Relaxed surfaces of SrGa12O19 (P63/mmc)

Miller indices refer to the conventional cell with roughly a = 5.8 Å, c = 22.8 Å. A slab's termination, or an adsorbate's site, needn't be the most stable one. Unless it was free, the lattice is the bulk crystal's, which may come from another functional.

A (10-17) slab (96 Ga, 152 O and 8 Sr atoms), relaxed in r2SCAN with the first 103 atoms held:
256
Lattice="5.7988 0 0 2.8994 41.8881 0 0 0 26.6189" pbc="T T F"
Ga 5.799 32.341 11.27
O 1.352 19.509 11.372
O 4.447 19.509 11.372
Ga 2.899 34.489 11.507
O 5.799 10.826 11.64
Ga 2.899 22.558 11.564
Sr 2.899 10.695 11.725
Ga 4.362 37.587 11.684
Ga 7.236 37.587 11.684
O 2.899 14.741 11.813
O 5.799 14.778 11.787
Ga 4.362 25.678 11.774
Ga 7.236 25.678 11.774
O 4.388 35.703 11.799
O 7.21 35.703 11.799
Ga 5.799 28.788 11.943
O 4.251 39.656 11.889
O 7.347 39.656 11.889
Ga 5.799 40.719 11.886
Ga 5.799 0.912 12.019
O 1.548 1.975 12.016
O 4.251 1.975 12.016
Ga 5.799 12.843 11.962
Ga 5.799 20.815 11.953
O 1.411 5.928 12.106
O 4.388 5.928 12.106
Ga 1.437 15.953 12.131
Ga 4.362 15.953 12.131
O 2.899 26.89 12.092
O 5.799 26.853 12.118
Ga 1.437 4.044 12.222
Ga 4.362 4.044 12.222
Sr 2.899 30.936 12.18
Ga 2.899 19.073 12.341
O 5.799 30.804 12.265
Ga 2.899 7.141 12.398
O 4.447 22.121 12.533
O 7.15 22.121 12.533
Ga 5.799 9.29 12.635
O 5.799 17.321 12.717
O 2.899 17.259 12.83
Ga 5.799 35.498 13.037
O 1.586 8.521 13.133
O 4.213 8.521 13.133
Ga 5.799 23.589 13.128
O 1.489 12.614 13.189
O 4.31 12.614 13.189
O 2.899 33.539 13.202
O 5.799 33.578 13.179
O 5.799 37.563 13.172
O 2.899 37.691 13.162
Ga 2.899 39.652 13.318
O 5.799 3.877 13.434
O 4.388 24.802 13.447
O 7.21 24.802 13.447
O 2.899 3.838 13.457
Ga 2.899 13.827 13.508
O 4.485 28.895 13.503
O 7.113 28.895 13.503
O 2.899 41.613 13.474
O 5.799 41.741 13.464
Ga 2.899 1.918 13.599
O 5.799 20.157 13.806
O 2.899 20.095 13.919
Ga 2.899 28.126 14.001
O 1.548 15.295 14.103
O 4.251 15.295 14.103
Ga 5.799 30.275 14.238
Ga 5.799 18.343 14.294
O 2.899 6.612 14.37
Ga 4.336 33.372 14.414
Ga 7.261 33.372 14.414
Sr 5.799 6.48 14.456
O 5.799 10.527 14.544
O 2.899 10.563 14.518
Ga 4.336 21.463 14.505
Ga 7.261 21.463 14.505
O 4.31 31.488 14.53
O 7.288 31.488 14.53
O 4.447 35.441 14.619
O 7.15 35.441 14.619
Ga 2.899 36.505 14.617
Ga 2.899 8.628 14.693
Ga 2.899 16.601 14.683
Ga 2.899 24.573 14.674
Ga 5.799 38.585 14.75
O 4.251 39.648 14.747
O 7.347 39.648 14.747
O 1.489 1.713 14.837
O 4.31 1.713 14.837
O 2.899 22.638 14.849
O 5.799 22.675 14.823
Ga 1.462 11.738 14.862
Ga 4.336 11.738 14.862
Sr 5.799 26.722 14.911
O 2.899 26.59 14.996
Ga 4.362 41.717 14.952
Ga 7.236 41.717 14.952
Ga 5.799 2.927 15.129
Ga 5.799 14.858 15.072
O 1.548 17.907 15.264
O 4.251 17.907 15.264
Ga 2.899 5.075 15.366
O 5.799 0.154 7.671
O 5.799 4.249 7.689
O 1.515 21.187 7.706
O 4.284 21.187 7.706
O 5.799 41.737 7.652
Ga 5.799 5.97 7.997
O 5.799 7.832 7.992
O 2.899 8.421 8.024
Ga 2.899 10.282 7.971
O 4.523 37.386 8.046
O 7.074 37.386 8.046
Ga 2.899 22.296 8.168
O 5.799 28.638 8.225
Ga 2.899 37.922 8.483
O 4.207 23.761 8.644
O 7.391 23.761 8.644
O 2.899 28.716 8.551
Ga 5.799 38.671 8.743
O 2.899 31.197 8.784
Ga 4.353 41.872 8.754
Ga 7.245 41.872 8.754
O 2.899 15.169 8.887
Ga 4.382 29.898 8.923
Ga 7.215 29.898 8.923
O 2.899 18.803 9.035
O 4.277 39.853 9.024
O 7.321 39.853 9.024
Ga 5.799 3.01 9.08
O 5.799 18.941 9.112
O 1.491 1.956 9.207
O 4.308 1.956 9.207
O 1.458 10.266 9.225
O 4.341 10.266 9.225
Sr 5.799 14.933 9.229
Ga 1.445 20.16 9.181
Ga 4.354 20.16 9.181
O 5.799 31.087 9.172
Sr 5.799 35.617 9.201
O 1.395 6.182 9.334
O 4.404 6.182 9.334
Ga 1.452 8.229 9.301
Ga 4.347 8.229 9.301
Ga 2.899 24.922 9.289
Ga 5.799 27.211 9.282
Ga 2.899 32.876 9.445
Ga 2.899 17.031 9.46
Ga 5.799 23.248 9.473
O 2.899 34.676 9.451
Ga 2.899 5.368 9.829
Ga 5.799 11.217 9.781
O 4.23 26.337 9.774
O 7.368 26.337 9.774
Ga 2.899 13.756 10.103
O 2.899 21.468 10.064
O 5.799 21.481 10.116
O 1.282 12.863 10.233
O 4.516 12.863 10.233
Ga 2.899 27.856 10.289
O 1.333 16.766 10.433
O 4.466 16.766 10.433
Ga 2.899 39.912 10.383
O 5.799 41.844 10.418
Ga 2.899 1.882 10.477
O 5.799 37.742 10.486
O 2.899 37.876 10.466
O 2.899 41.781 10.47
O 5.799 4.153 10.748
O 2.899 8.126 10.651
O 5.799 8.13 10.674
O 4.373 28.985 10.679
O 7.225 28.985 10.679
O 2.899 3.911 10.82
Ga 5.799 18.166 10.811
Ga 5.799 6.166 10.886
O 4.155 32.864 10.873
O 7.442 32.864 10.873
O 2.899 24.383 11.149
O 5.799 24.322 11.207
O 2.899 13.094 15.43
O 5.799 13.033 15.488
O 1.263 4.53 15.784
O 4.535 4.53 15.784
Ga 2.899 19.252 15.827
O 5.799 29.17 15.844
Ga 2.899 31.317 15.907
O 2.899 33.333 15.905
O 5.799 33.472 15.86
O 1.47 8.423 15.954
O 4.329 8.423 15.954
O 2.899 29.273 16.078
Ga 5.799 35.564 16.146
O 5.799 41.575 16.146
O 1.568 20.652 16.204
O 4.231 20.652 16.204
O 2.899 37.494 16.17
O 5.799 37.463 16.228
O 2.899 41.439 16.174
Ga 5.799 9.557 16.345
Ga 2.899 39.391 16.283
O 4.186 24.58 16.4
O 7.412 24.58 16.4
O 2.899 15.935 16.52
Ga 5.799 23.676 16.535
O 5.799 15.947 16.571
O 1.33 11.075 16.864
O 4.469 11.075 16.864
Ga 2.899 26.24 16.861
Ga 5.799 32 16.894
Ga 2.899 34.77 17.124
O 5.799 2.72 17.201
Ga 5.799 4.527 17.203
Ga 2.899 14.169 17.163
Ga 5.799 20.39 17.175
Ga 4.459 29.202 17.175
Ga 7.139 29.202 17.175
Ga 5.799 12.493 17.347
O 4.281 31.138 17.315
O 7.316 31.138 17.315
Sr 2.899 1.864 17.358
Ga 2.899 10.209 17.36
Sr 2.899 22.499 17.408
O 4.339 27.22 17.427
O 7.258 27.22 17.427
O 2.899 6.324 17.46
Ga 1.454 17.258 17.455
Ga 4.345 17.258 17.455
O 2.899 18.475 17.524
O 4.467 35.448 17.488
O 7.13 35.448 17.488
O 5.799 18.616 17.599
O 4.306 39.452 17.595
O 7.292 39.452 17.595
Ga 1.483 7.514 17.71
Ga 4.316 7.514 17.71
O 5.799 22.256 17.742
O 5.799 6.211 17.853
Ga 5.799 40.664 17.87
O 1.307 13.654 17.992
O 4.492 13.654 17.992
Ga 4.38 37.533 17.988
Ga 7.218 37.533 17.988
O 5.799 8.693 18.084
Ga 2.899 41.62 18.113
O 2.899 8.774 18.407
Ga 5.799 15.12 18.467
O 5.799 29.022 18.545
O 1.646 0.098 18.565
O 4.153 0.098 18.565
Ga 5.799 27.115 18.734
O 1.384 16.229 18.929
O 4.414 16.229 18.929
O 2.899 37.211 18.965
O 5.799 37.545 19.097

A (11-24) slab (96 Ga, 152 O and 8 Sr atoms), relaxed in r2SCAN with the first 108 atoms held:
256
Lattice="10.0439 0 0 0 25.5605 0 0 0 26.2548" pbc="T T F"
Ga 6.696 1.225 11.215
O 4.242 10.514 11.174
Ga 3.348 14.005 11.215
O 5.802 23.294 11.174
O 8.37 7.712 11.264
O 3.461 7.766 11.292
O 1.674 20.492 11.264
O 6.583 20.547 11.292
O 7.555 5.144 11.54
O 2.488 17.924 11.54
O 2.534 5.109 11.61
Ga 1.674 8.28 11.554
O 7.51 17.889 11.61
Ga 8.37 21.06 11.554
Ga 0.844 11.709 11.687
Ga 5.866 11.72 11.664
Ga 4.178 24.5 11.664
Ga 9.2 24.489 11.687
Ga 0 2.443 11.836
Sr 3.348 2.443 11.836
O 8.213 2.443 11.836
Ga 5.022 8.834 11.836
Ga 0 15.224 11.836
O 1.831 15.224 11.836
Sr 6.696 15.224 11.836
Ga 5.022 21.614 11.836
Ga 4.178 5.947 12.007
Ga 9.2 5.958 11.984
Ga 0.844 18.739 11.984
Ga 5.866 18.727 12.007
Ga 8.37 9.387 12.117
O 2.488 12.523 12.131
O 7.51 12.558 12.061
Ga 1.674 22.167 12.117
O 2.534 25.339 12.061
O 7.555 25.303 12.131
O 6.583 9.901 12.379
O 1.674 9.955 12.407
O 3.461 22.681 12.379
O 8.37 22.735 12.407
Ga 6.696 3.662 12.456
O 5.802 7.153 12.497
Ga 3.348 16.442 12.456
O 4.242 19.933 12.497
O 0.78 7.064 12.671
O 9.264 19.844 12.671
O 0 4.47 12.868
O 4.977 4.469 12.867
O 5.067 17.249 12.867
O 0 17.251 12.868
O 5.937 1.847 13.006
Ga 3.333 11.057 12.967
O 4.106 14.628 13.006
Ga 6.711 23.837 12.967
O 0.915 1.724 13.249
O 9.128 14.504 13.249
Ga 1.689 5.295 13.287
Ga 8.355 18.075 13.287
O 0.045 11.883 13.388
O 5.022 11.881 13.387
O 5.022 24.661 13.387
O 9.999 24.663 13.388
O 4.242 9.287 13.583
O 5.802 22.068 13.583
O 3.348 6.396 13.848
O 9.264 9.198 13.758
Ga 8.37 12.69 13.799
O 6.696 19.177 13.848
O 0.78 21.979 13.758
Ga 1.674 25.47 13.799
O 8.483 6.451 13.876
O 1.561 19.231 13.876
O 2.534 3.829 14.124
Ga 6.696 6.964 14.137
O 7.51 16.609 14.124
Ga 3.348 19.745 14.137
O 7.555 3.793 14.193
Ga 0.844 10.405 14.248
O 2.488 16.573 14.193
Ga 9.2 23.185 14.248
Ga 5.866 10.393 14.271
Ga 4.178 23.173 14.271
O 3.191 1.128 14.419
Ga 5.022 1.128 14.419
Sr 8.37 1.128 14.419
Ga 0 7.518 14.419
Sr 1.674 13.908 14.419
Ga 5.022 13.908 14.419
O 6.853 13.908 14.419
Ga 0 20.298 14.419
Ga 4.178 4.643 14.568
Ga 9.2 4.631 14.591
O 2.488 11.243 14.645
Ga 0.844 17.412 14.591
Ga 5.866 17.423 14.568
O 7.555 24.023 14.645
Ga 3.348 8.072 14.701
O 7.51 11.207 14.715
Ga 6.696 20.852 14.701
O 2.534 23.988 14.715
Ga 1.674 2.346 15.04
O 1.561 8.585 14.963
O 6.696 8.64 14.99
Ga 8.37 15.127 15.04
O 3.348 21.42 14.99
O 8.483 21.365 14.963
O 0.78 5.838 15.08
O 9.264 18.618 15.08
O 0.269 7.37 7.501
O 9.775 20.151 7.501
O 5.944 3.842 7.889
O 4.1 16.623 7.889
O 0.051 1.981 8.257
Ga 1.746 7.854 8.325
O 4.525 11.565 8.289
O 9.993 14.761 8.257
Ga 8.298 20.635 8.325
O 5.519 24.345 8.289
O 3.318 8.881 8.596
O 6.726 21.661 8.596
O 8.593 9.109 8.7
O 9.485 11.912 8.743
O 1.451 21.889 8.7
O 0.558 24.693 8.743
Ga 1.692 2.325 8.918
O 2.637 6.362 8.928
O 7.593 6.377 8.94
Ga 8.352 15.105 8.918
O 7.406 19.142 8.928
O 2.451 19.158 8.94
Sr 7.953 3.595 8.998
Ga 9.221 7.156 8.974
Sr 2.091 16.375 8.998
Ga 0.823 19.936 8.974
Ga 9.26 0.51 9.116
O 2.976 3.715 9.079
Ga 5.653 12.687 9.094
Ga 0.783 13.291 9.116
O 7.068 16.495 9.079
Ga 4.391 25.467 9.094
Ga 4.893 3.956 9.248
Ga 5.151 16.737 9.248
O 2.774 0.857 9.273
Ga 6.977 9.498 9.276
Ga 10.04 10.209 9.342
O 7.27 13.637 9.273
Ga 3.067 22.278 9.276
Ga 0.004 22.989 9.342
Ga 3.405 10.662 9.407
Ga 6.639 23.442 9.407
O 7.575 1.092 9.471
Ga 4.108 7.36 9.476
O 2.469 13.872 9.471
Ga 5.936 20.14 9.476
O 1.652 11.097 9.773
O 8.392 23.877 9.773
O 0.827 8.504 9.915
O 6.768 11.194 9.873
O 9.217 21.284 9.915
O 3.276 23.975 9.873
Ga 1.731 4.978 9.957
O 5.758 8.351 9.985
Ga 8.313 17.759 9.957
O 4.286 21.132 9.985
O 0.032 5.769 10.149
O 10.012 18.549 10.149
O 5.004 5.828 10.206
O 5.04 18.608 10.206
Ga 8.38 12.347 10.327
Ga 1.664 25.127 10.327
O 1.104 3.119 10.555
Ga 6.819 6.571 10.595
O 8.939 15.899 10.555
Ga 3.225 19.351 10.595
O 5.749 3.055 10.707
O 4.295 15.836 10.707
O 4.992 0.389 10.771
O 5.052 13.17 10.771
O 0.05 0.502 10.888
O 9.993 13.283 10.888
O 9.277 10.613 11.064
O 0.767 23.394 11.064
O 5.789 5.738 15.191
O 4.255 18.518 15.191
O 5.072 3.069 15.367
O 4.971 15.849 15.367
O 0.727 0.516 15.548
O 10.014 3.182 15.484
O 9.317 13.296 15.548
O 0.03 15.962 15.484
O 6.126 0.452 15.7
Ga 8.247 9.781 15.66
O 3.918 13.232 15.7
Ga 1.797 22.561 15.66
Ga 6.686 4.005 15.928
Ga 3.358 16.785 15.928
O 0.018 10.524 16.049
O 10.026 23.304 16.049
O 4.99 10.583 16.106
O 5.054 23.363 16.106
O 4.195 7.847 16.34
O 9.308 8 16.269
Ga 3.291 11.373 16.298
O 5.849 20.628 16.34
O 0.736 20.78 16.269
Ga 6.753 24.154 16.298
O 8.298 5.157 16.382
O 1.746 17.938 16.382
O 3.37 5.255 16.482
O 6.674 18.035 16.482
O 2.553 2.48 16.784
Ga 1.617 5.69 16.848
Ga 0.914 8.992 16.778
O 7.491 15.26 16.784
Ga 8.427 18.47 16.848
Ga 9.13 21.772 16.778
Ga 5.026 6.142 16.913
Ga 5.018 18.923 16.913
O 7.796 2.714 16.982
Ga 8.089 6.854 16.979
Ga 0.129 12.395 17.007
O 2.248 15.494 16.982
Ga 1.955 19.634 16.979
Ga 9.915 25.175 17.007
Ga 4.238 3.061 17.138
Ga 5.805 15.841 17.138
Ga 9.413 3.665 17.161
O 2.046 12.637 17.176
Ga 0.631 16.445 17.161
O 7.998 25.417 17.176
Ga 6.714 1.247 17.337
Ga 5.845 9.196 17.281
O 2.385 9.99 17.327
O 7.473 9.974 17.314
Sr 7.112 12.757 17.257
Ga 3.33 14.027 17.337
Ga 4.199 21.976 17.281
O 2.571 22.754 17.314
O 7.659 22.77 17.327
Sr 2.931 25.537 17.257
O 5.58 4.439 17.511
O 4.463 17.219 17.511
O 6.473 7.242 17.555
O 3.571 20.023 17.555
O 1.704 7.47 17.659
O 8.34 20.251 17.659
Ga 3.276 8.497 17.93
Ga 6.768 21.278 17.93
O 5.073 1.59 17.997
O 0.497 4.786 17.966
O 4.971 14.371 17.997
O 9.547 17.567 17.966
O 9.122 12.509 18.366
O 0.922 25.289 18.366
O 4.753 8.981 18.754
O 5.291 21.762 18.754

A (11-23) slab (96 Ga, 152 O and 8 Sr atoms), relaxed in r2SCAN with the first 110 atoms held:
256
Lattice="10.0439 0 0 5.0219 24.3823 0 0 0 28.2588" pbc="T T F"
O 3.191 2.217 11.89
Ga 5.022 2.217 11.89
Sr 8.37 2.217 11.89
O 10.824 6.97 12.048
O 4.106 14.359 12.017
Ga 8.355 10.901 12.103
O 6.583 19.126 12.14
O 11.718 19.069 12.118
Ga 9.2 23.088 12.115
Ga 14.222 23.097 12.091
O 5.802 6.9 12.232
Ga 8.37 19.664 12.346
Ga 1.674 3.494 12.378
O 5.067 11.768 12.434
O 10.044 11.766 12.433
O 12.577 23.973 12.397
O 7.555 23.945 12.47
Ga 5.022 20.245 12.567
O 5.022 4.342 12.701
O 9.999 4.34 12.701
O 7.51 16.517 12.737
O 12.532 16.545 12.664
Ga 3.348 12.613 12.756
Ga 11.718 20.825 12.789
O 9.264 9.207 12.903
Ga 6.711 5.206 13.031
Ga 5.866 17.393 13.043
Ga 10.888 17.402 13.02
O 8.37 21.421 13.016
O 13.505 21.364 12.994
O 0.915 1.748 13.117
O 4.242 9.137 13.086
Sr 6.696 13.891 13.244
Ga 10.044 13.891 13.244
O 11.875 13.891 13.244
O 5.937 1.651 13.371
Ga 5.866 10.389 13.445
O 4.242 18.644 13.403
O 3.461 6.418 13.494
O 8.37 6.361 13.472
Ga 10.888 10.38 13.469
Ga 6.711 22.575 13.457
O 9.264 18.574 13.586
Ga 1.674 6.956 13.7
Ga 3.348 15.168 13.732
O 2.488 11.236 13.824
O 7.51 11.264 13.751
O 5.022 23.44 13.787
O 9.999 23.442 13.788
Ga 5.022 7.537 13.921
O 7.555 3.837 14.019
O 2.534 3.809 14.091
Ga 8.37 8.117 14.143
O 5.067 16.014 14.055
O 10.044 16.016 14.056
Ga 11.718 24.287 14.111
O 6.583 8.655 14.349
O 5.802 20.881 14.257
Ga 4.178 4.684 14.398
Ga 9.2 4.693 14.374
O 11.718 8.712 14.37
Ga 8.355 16.88 14.386
O 10.824 20.811 14.44
O 4.106 13.422 14.472
Sr 3.348 1.182 14.599
O 8.213 1.182 14.599
Ga 10.044 1.182 14.599
O 9.128 13.325 14.726
O 5.802 5.936 14.757
Ga 3.333 9.867 14.811
O 6.696 18.035 14.827
O 11.605 18.092 14.849
Ga 9.2 22.063 14.8
Ga 14.222 22.054 14.823
O 10.824 5.866 14.94
Ga 6.696 2.46 15.086
O 5.022 10.731 15.141
O 10.089 10.733 15.142
Ga 13.392 18.63 15.054
O 7.555 22.938 15.106
O 12.577 22.91 15.179
Ga 10.044 19.21 15.276
O 4.977 3.305 15.409
O 10.044 3.307 15.41
O 7.51 15.511 15.373
O 12.532 15.483 15.446
Ga 8.37 11.579 15.465
Ga 6.696 19.791 15.497
O 4.242 8.173 15.611
Ga 1.689 4.172 15.74
Ga 5.866 16.367 15.728
O 8.483 20.329 15.703
O 13.392 20.386 15.725
O 5.937 0.714 15.826
O 9.264 8.103 15.795
Ga 10.888 16.358 15.752
Ga 5.022 12.856 15.953
O 6.853 12.856 15.953
Sr 11.718 12.856 15.953
O 0.915 0.617 16.08
O 9.264 17.61 16.111
O 3.348 5.326 16.181
O 8.483 5.383 16.203
Ga 5.866 9.345 16.178
Ga 10.888 9.354 16.154
Ga 11.733 21.541 16.166
O 4.242 17.54 16.295
Ga 6.696 5.922 16.408
Ga 8.37 14.134 16.441
O 2.488 10.23 16.46
O 0.98 3.238 7.862
O 5.138 1.417 8.364
O 9.773 18.344 8.407
O 2.816 6.201 8.571
O 5.536 22.583 8.743
Ga 6.794 1.837 8.928
Sr 3.009 3.055 8.909
O 7.922 3.4 8.912
Ga 10.004 3.634 9.201
Ga 4.4 6.863 9.178
O 4.088 14.882 9.155
Ga 8.294 18.892 9.183
O 10.631 22.985 9.158
O 5.981 7.679 9.267
O 6.72 19.937 9.338
Ga 4.31 0.016 9.354
O 11.491 20.2 9.42
Ga 14.457 23.785 9.426
O 7.845 0.419 9.489
O 2.625 0.639 9.598
O 9.988 13.061 9.718
O 5.032 5.141 9.904
O 10.137 5.385 9.935
O 7.404 17.472 9.938
O 12.496 17.514 9.931
Ga 10.861 18.263 9.894
Ga 10.049 21.35 9.944
Ga 6.685 4.395 9.97
Ga 13.109 20.634 9.954
Ga 6.641 21.781 9.952
Ga 1.819 6.073 10.125
O 4.365 10.063 10.119
Sr 12.111 14.66 10.286
O 8.394 22.278 10.268
O 9.456 10.274 10.445
Ga 8.354 13.451 10.353
O 7.038 14.853 10.414
Ga 5.929 18.514 10.378
O 13.315 22.401 10.352
Ga 5.116 15.088 10.516
O 6.223 2.645 10.597
O 0.769 2.666 10.697
Ga 10.823 11.62 10.681
O 9.21 19.721 10.693
Ga 11.721 23.593 10.688
O 3.393 7.346 10.816
O 8.554 7.477 10.846
Ga 5.661 11.068 10.808
O 4.282 19.567 10.776
Ga 6.765 7.956 10.877
O 7.266 12.082 10.921
O 0.015 0.037 11.04
O 12.481 12.287 11.029
O 5.075 0.182 11.145
Ga 8.307 16.198 11.109
O 2.593 4.801 11.245
Ga 9.984 8.659 11.245
O 10.001 17.028 11.215
Ga 1.745 0.949 11.272
O 5.033 17.075 11.275
O 7.664 4.84 11.419
Ga 3.379 9.195 11.374
Ga 9.3 5.834 11.623
Ga 13.264 17.845 11.56
O 10.812 21.941 11.615
Ga 4.176 5.736 11.682
O 11.649 9.565 11.652
O 6.734 9.684 11.681
O 5.772 21.808 11.715
O 8.945 14.424 11.9
O 10.021 22.327 16.542
Ga 10.042 6.498 16.594
O 7.493 10.229 16.552
O 5.055 22.438 16.618
O 2.642 2.879 16.708
O 4.975 14.903 16.698
Ga 6.788 23.215 16.746
Ga 3.332 7.065 16.779
O 10.07 15.017 16.799
O 7.599 2.584 16.98
O 11.598 7.642 17.044
Ga 9.137 3.633 17.138
O 6.735 7.676 17.062
O 9.305 12.382 17.138
O 5.825 19.757 17.146
O 10.763 19.844 17.059
Ga 4.313 3.702 17.187
Ga 3.358 15.88 17.154
Sr 13.292 24.299 17.15
O 3.896 12.35 17.291
O 3.018 0.25 17.462
Ga 4.959 0.496 17.458
Ga 1.668 1.596 17.502
O 10.88 4.934 17.466
O 11.787 17.061 17.476
Ga 9.13 20.948 17.461
O 5.809 4.89 17.609
Ga 8.252 8.886 17.612
O 6.683 17.207 17.573
O 12.598 21.904 17.786
O 10.056 9.697 17.923
Ga 8.435 17.668 17.884
Ga 5.027 18.094 17.941
Ga 11.989 18.805 17.893
Ga 14.209 21.088 17.888
O 7.651 21.999 17.928
O 5.005 9.83 18.016
Ga 3.269 10.57 18.086
O 10.14 2.198 18.23
O 4.966 2.299 18.198
O 7.492 14.468 18.163
O 4.165 7.227 18.434
O 9.289 7.231 18.386
O 12.293 14.725 18.353
Ga 10.669 15.675 18.414
Ga 5.804 15.063 18.465
O 13.601 19.243 18.451
O 8.33 19.535 18.5
O 6.383 0.223 18.564
Ga 6.762 2.061 18.707
Ga 10.16 11.635 18.685
O 4.476 16.467 18.709
Ga 6.75 20.567 18.661
O 8.576 4.458 18.828
Ga 10.941 8.236 18.794
O 12.073 11.913 18.826
Ga 3.324 13.299 18.847
Sr 7.108 12.029 18.851
O 3.526 4.594 19.008
Ga 5.005 5.677 19.061
O 9.558 16.897 19.094
Ga 1.709 4.989 19.234
Ga 8.054 6.116 19.156
Ga 5.814 8.621 19.322
O 7.484 9.245 19.259
O 2.344 9.323 19.277
O 5.256 21.139 19.392
O 4.971 13.686 19.465
Ga 9.446 3.065 19.844
O 6.462 6.496 19.845
O 1.705 6.834 19.854
Ga 3.24 7.918 20.023
O 9.1 11.896 20.018
O 7.912 2.183 20.105
O 0.846 3.942 20.424
O 4.742 8.422 20.794
